Relaxed surfaces of P2AgCuS2 (P31)

Miller indices refer to the conventional cell with roughly a = 6.6 Å, c = 9.1 Å. A slab's termination, or an adsorbate's site, needn't be the most stable one. Unless it was free, the lattice is the bulk crystal's, which may come from another functional.

A (10-10) slab (6 Ag, 6 Cu, 12 P and 12 S atoms), relaxed in r2SCAN with the first 12 atoms held:
36
Lattice="6.5885 0 0 0 9.0249 0 0 0 24.3691" pbc="T T F"
S 5.154 5.504 10.887
Ag 1.07 5.964 10.883
S 3.152 2.414 10.976
Cu 3.323 0.138 11.082
Ag 5.672 2.956 11.15
S 1.102 8.513 11.463
S 4.551 8.43 12.906
Cu 2.186 3.146 12.951
Cu 4.374 6.155 13.001
P 6.555 9.001 13.112
P 0.192 2.185 13.161
S 2.18 5.422 13.153
S 1.307 8.416 7.056
P 3.415 2.163 7.37
S 5.393 5.472 7.444
P 3.293 8.979 7.39
Cu 5.289 3.239 7.849
Cu 0.851 6.392 7.792
P 2.26 5.166 8.928
S 0.36 2.358 9.022
P 2.352 2.954 9.101
P 4.269 6.011 9.09
Ag 6.503 8.813 9.144
P 4.136 8.229 9.247
S 3.621 2.382 14.603
P 5.56 5.157 14.654
P 1.029 5.97 14.818
P 5.605 2.908 14.865
P 0.837 8.211 14.971
Ag 3.068 0.019 15.488
Ag 1.929 3.032 16.28
Ag 4.441 6.45 16.365
Cu 5.833 8.833 16.396
S 1.92 5.552 16.596
S 6.235 2.155 16.674
S 4.126 8.468 17.644

A (10-10) slab (6 Ag, 6 Cu, 12 P and 12 S atoms), relaxed in r2SCAN with the first 15 atoms held:
36
Lattice="6.5885 0 0 0 9.0249 0 0 0 25.7225" pbc="T T F"
P 2.258 5.193 10.848
S 0.333 2.496 10.909
P 4.294 5.992 11.009
P 2.329 2.984 11.068
P 4.139 8.202 11.18
Ag 6.434 8.973 11.226
S 5.154 5.504 12.817
Ag 1.07 5.964 12.813
S 3.152 2.414 12.906
Cu 3.323 0.138 13.012
Ag 5.672 2.956 13.08
S 1.102 8.513 13.393
S 4.551 8.43 14.836
Cu 2.186 3.146 14.881
Cu 4.374 6.155 14.931
S 6.128 2.617 6.93
S 4.402 8.554 7.636
Ag 1.723 2.629 7.836
Cu 6.37 0.678 7.907
Cu 5.507 3.194 8.989
S 1.286 8.38 9.004
S 5.372 5.466 9.328
P 3.34 8.99 9.278
P 3.506 2.213 9.372
Cu 0.819 6.327 9.666
P 0.154 2.197 15.074
S 2.209 5.427 15.075
P 6.561 9.014 15.059
P 5.654 5.157 16.442
Ag 2.903 0.207 16.604
S 3.573 2.634 16.739
P 1.031 6.058 16.74
P 5.619 2.962 16.802
P 0.727 8.233 16.963
Ag 4.009 5.8 17.99
S 1.709 5.617 18.59

A (0001) slab (6 Ag, 6 Cu, 12 P and 12 S atoms), relaxed in r2SCAN with the first 12 atoms held:
36
Lattice="6.5885 0 0 -3.2943 5.7058 0 0 0 30.4028" pbc="T T F"
P 0.192 1.086 13.217
S 3.152 3.271 13.445
S 0.333 5.268 13.528
Ag -0.916 3.097 13.988
P 2.329 5.109 14.016
Cu 2.186 1.296 14.178
P 2.258 5.329 16.225
S 2.18 1.094 16.453
S -1.434 3.36 16.536
Ag 1.07 3.364 16.996
P -2.295 5.168 17.024
Cu 4.374 1.245 17.186
S 2.161 0.969 7.325
S -1.494 3.394 7.331
P 2.209 5.269 7.385
Ag 1.064 3.203 7.826
P -2.327 5.15 8.033
Cu 4.446 1.351 8.105
P -2.392 4.954 10.246
S 4.587 1.327 10.413
S 1.137 2.743 10.44
P 0.011 1.103 11
Ag -0.086 4.903 10.992
Cu 3.331 3.125 11.173
P -2.448 5.007 19.234
S 4.498 1.296 19.457
S 1.011 2.841 19.527
P -0.075 1.14 20.009
Cu 3.244 3.155 20.133
Ag -0.239 4.993 20.326
P 0.152 1.059 22.211
S 3.217 3.345 22.42
Cu 2.322 1.305 22.56
Ag -0.932 3.142 22.721
S 0.334 5.25 22.856
P 2.439 5.148 23.292

A (10-11) slab (9 Ag, 9 Cu, 18 P and 18 S atoms), relaxed in r2SCAN with the first 18 atoms held:
54
Lattice="6.5885 0 0 3.2943 10.6773 0 0 0 27.7746" pbc="T T F"
S 3.627 9.504 12.023
S 5.474 2.118 12.292
P 5.623 9.832 12.418
S 4.396 5.634 12.515
Cu 6.617 6.387 12.54
Cu 1.079 2.819 12.555
P 2.258 1.139 13.413
S 7.845 4.793 13.69
S 6.446 8.367 13.667
P 4.294 1.728 13.976
Ag 8.966 8.733 14.104
P 3.26 5.165 14.17
S 5.154 0.35 15.243
P 4.139 3.504 15.301
P 3.486 7.006 15.391
Ag 1.07 0.741 15.486
Cu 5.48 7.931 15.728
Ag 6.434 4.132 15.752
S 3.791 1.807 7.048
S 2.03 5.094 7.464
S 7.515 8.679 7.58
P 5.38 2.229 8.086
Cu 3.987 5.744 8.317
Cu 9.434 9.333 8.492
P 5.561 4.27 8.613
S 4.507 7.856 8.71
S 6.541 0.792 8.933
Ag 2.512 1.154 9.188
P 7.626 4.8 9.175
P 6.55 8.204 9.267
S 1.843 3.361 10.428
P 7.4 6.57 10.488
P 6.749 10.03 10.535
Ag 4.318 3.835 10.706
Ag 3.161 7.176 10.845
Cu 5.469 0.225 10.979
S 6.938 6.443 16.929
S 5.503 9.719 17.138
P 2.351 6.808 17.221
S 1.019 2.541 17.284
Cu 3.233 3.32 17.359
Cu 7.651 10.473 17.441
P 8.955 8.812 18.164
S 3.353 5.39 18.413
S 4.47 1.767 18.563
P 4.347 9.415 18.873
P 6.504 2.151 19.052
Ag 5.936 5.703 19.358
Cu 1.783 4.615 19.67
Ag 7.369 8.342 19.835
P 0.69 0.439 20.184
Ag 2.568 2.132 20.202
S 5.043 8.085 20.301
P 6.685 3.64 20.605

A (20-21) slab (12 Ag, 12 Cu, 24 P and 24 S atoms), relaxed in r2SCAN with the first 30 atoms held:
72
Lattice="6.5885 0 0 3.2943 18.9302 0 0 0 26.9685" pbc="T T F"
S 5.154 2.822 11.473
S 6.921 9.134 11.467
Ag 1.07 3.261 11.608
S 7.845 15.328 11.56
P 2.329 9.551 11.766
P 3.26 15.81 11.928
P 2.258 11.724 12.222
P 4.294 12.437 12.616
P 3.486 17.901 12.64
Cu 5.48 18.881 12.731
Cu 3.323 6.251 12.762
S 1.102 5.516 12.929
S 3.152 8.453 13.346
P 4.139 14.492 13.446
S 2.18 2.06 13.609
Cu 4.374 2.804 13.685
Ag 5.672 8.918 13.676
Ag 6.434 15.213 13.721
S 5.154 11.427 14.193
S 6.921 17.739 14.187
S 4.551 5.003 14.28
Ag 7.659 11.866 14.328
P 8.917 18.156 14.486
P 6.555 5.485 14.648
P 5.552 1.399 14.942
P 1 2.112 15.337
P 6.78 7.576 15.361
Cu 2.186 8.556 15.451
Cu 3.323 14.856 15.482
S 7.69 14.121 15.649
P 3.282 1.768 7.582
Cu 5.454 1.779 8.22
S 5.587 4.043 8.286
S 0.316 0.188 8.66
S 1.395 6.843 8.748
Cu 1.039 4.714 8.993
P 3.419 7.286 9.136
P 2.184 0.909 9.169
P 2.504 3.141 9.188
P 3.392 9.364 9.865
P 4.426 4.039 9.974
S 4.212 15.799 10.158
Cu 5.262 10.267 10.561
S 6.475 18.801 10.666
P 4.208 6.067 10.772
Cu 6.171 16.602 10.82
Ag 5.716 0.299 10.893
Ag 6.598 6.638 10.866
S 5.391 12.481 10.868
Cu 7.416 13.166 11.482
Ag 5.297 17.872 15.997
S 2.985 17.056 16.107
P 0.846 4.188 16.17
S 2.128 10.642 16.356
Cu 4.315 11.434 16.395
S 3.618 7.317 16.801
Ag 3.112 4.791 16.863
S 1.907 1.273 16.953
Ag 4.453 2.099 16.977
S 4.608 13.639 16.96
P 5.609 7.735 17.185
P 6.612 14.265 17.454
P 5.564 9.953 17.575
Cu 5.854 4.352 17.73
P 7.521 10.763 18.094
Ag 1.955 7.554 18.597
Ag 2.961 13.189 18.624
S 6.264 6.506 18.693
S 4.145 3.634 18.809
P 7.22 12.76 18.954
Ag 3.942 10.137 19.26
S 8.222 9.789 19.798
